Relaxed crystal structures

Nb3S2 (I4/mmm), relaxed in r2SCAN+rVV10:
{"group": "I4/mmm", "cell": {"a": 3.34, "c": 15.446}, "sites": [["Nb", "2a", 0, 0, 0], ["Nb", "4e", 0, 0, 0.393], ["S", "4e", 0, 0, 0.1693]]}

Nb3Cu2 (I4/mmm), relaxed in r2SCAN+rVV10:
{"group": "I4/mmm", "cell": {"a": 3.273, "c": 14.469}, "sites": [["Nb", "2a", 0, 0, 0], ["Nb", "4e", 0, 0, 0.3923], ["Cu", "4e", 0, 0, 0.208]]}

Nb3P2 (Pnma), relaxed in r2SCAN+rVV10:
{"group": "Pnma", "cell": {"a": 9.756, "b": 3.426, "c": 9.467}, "sites": [["Nb", "4c", 0.0524, 0.25, 0.1235], ["Nb", "4c", 0.2084, 0.25, 0.7943], ["Nb", "4c", 0.3816, 0.25, 0.0715], ["P", "4c", 0.3004, 0.25, 0.495], ["P", "4c", 0.4605, 0.25, 0.8222]]}

Nb3P2 (P4/m), relaxed in r2SCAN+rVV10:
{"group": "P4/m", "cell": {"a": 9.647, "c": 3.397}, "sites": [["Nb", "1a", 0, 0, 0], ["Nb", "1d", 0.5, 0.5, 0.5], ["Nb", "2e", 0, 0.5, 0], ["Nb", "4k", 0.1035, 0.2218, 0.5], ["Nb", "4j", 0.351, 0.32, 0], ["P", "4j", 0.2525, 0.0865, 0], ["P", "4k", 0.214, 0.4728, 0.5]]}

Nb3Ge2 (P4/mbm), relaxed in r2SCAN+rVV10:
{"group": "P4/mbm", "cell": {"a": 6.835, "c": 3.555}, "sites": [["Nb", "2a", 0, 0, 0], ["Nb", "4h", 0.1689, 0.6689, 0.5], ["Ge", "4g", 0.3676, 0.8676, 0]]}

Nb3C2 (Fddd), relaxed in r2SCAN+rVV10:
{"group": "Fddd", "origin": 2, "cell": {"a": 6.227, "b": 8.905, "c": 18.816}, "sites": [["Nb", "16e", 0.3706, 0.125, 0.125], ["Nb", "32h", 0.1223, 0.3687, 0.206], ["C", "16g", 0.125, 0.125, 0.0432], ["C", "16g", 0.125, 0.125, 0.3739]]}

Nb3C2 (P-3m1), relaxed in r2SCAN+rVV10:
{"group": "P-3m1", "cell": {"a": 3.156, "c": 7.535}, "sites": [["Nb", "1a", 0, 0, 0], ["Nb", "2d", "1/3", "2/3", 0.3284], ["C", "2d", "1/3", "2/3", 0.8233]]}

Nb3C2 (R-3m), relaxed in r2SCAN+rVV10:
{"group": "R-3m", "cell": {"a": 3.158, "c": 22.414}, "sites": [["Nb", "3a", 0, 0, 0], ["Nb", "6c", 0, 0, 0.2218], ["C", "6c", 0, 0, 0.3926]]}

Nb3C2 (R-3m), relaxed in rev-vdW-DF2:
{"group": "R-3m", "cell": {"a": 3.157, "c": 22.403}, "sites": [["Nb", "3a", 0, 0, 0], ["Nb", "6c", 0, 0, 0.2217], ["C", "6c", 0, 0, 0.3926]]}

Nb3Al2 (P4/mbm), relaxed in r2SCAN+rVV10:
{"group": "P4/mbm", "cell": {"a": 6.986, "c": 3.485}, "sites": [["Nb", "2a", 0, 0, 0], ["Nb", "4h", 0.1746, 0.6746, 0.5], ["Al", "4g", 0.3744, 0.8744, 0]]}

Nb3C2 (C2/m), relaxed in r2SCAN+rVV10:
{"group": "C2/m", "cell": {"a": 5.447, "b": 9.401, "c": 5.425, "beta": 109.9}, "sites": [["Nb", "4i", 0.2615, 0, 0.2497], ["Nb", "8j", 0.2493, 0.338, 0.2605], ["C", "2b", 0, 0.5, 0], ["C", "2c", 0, 0, 0.5], ["C", "4h", 0, 0.3372, 0.5]]}
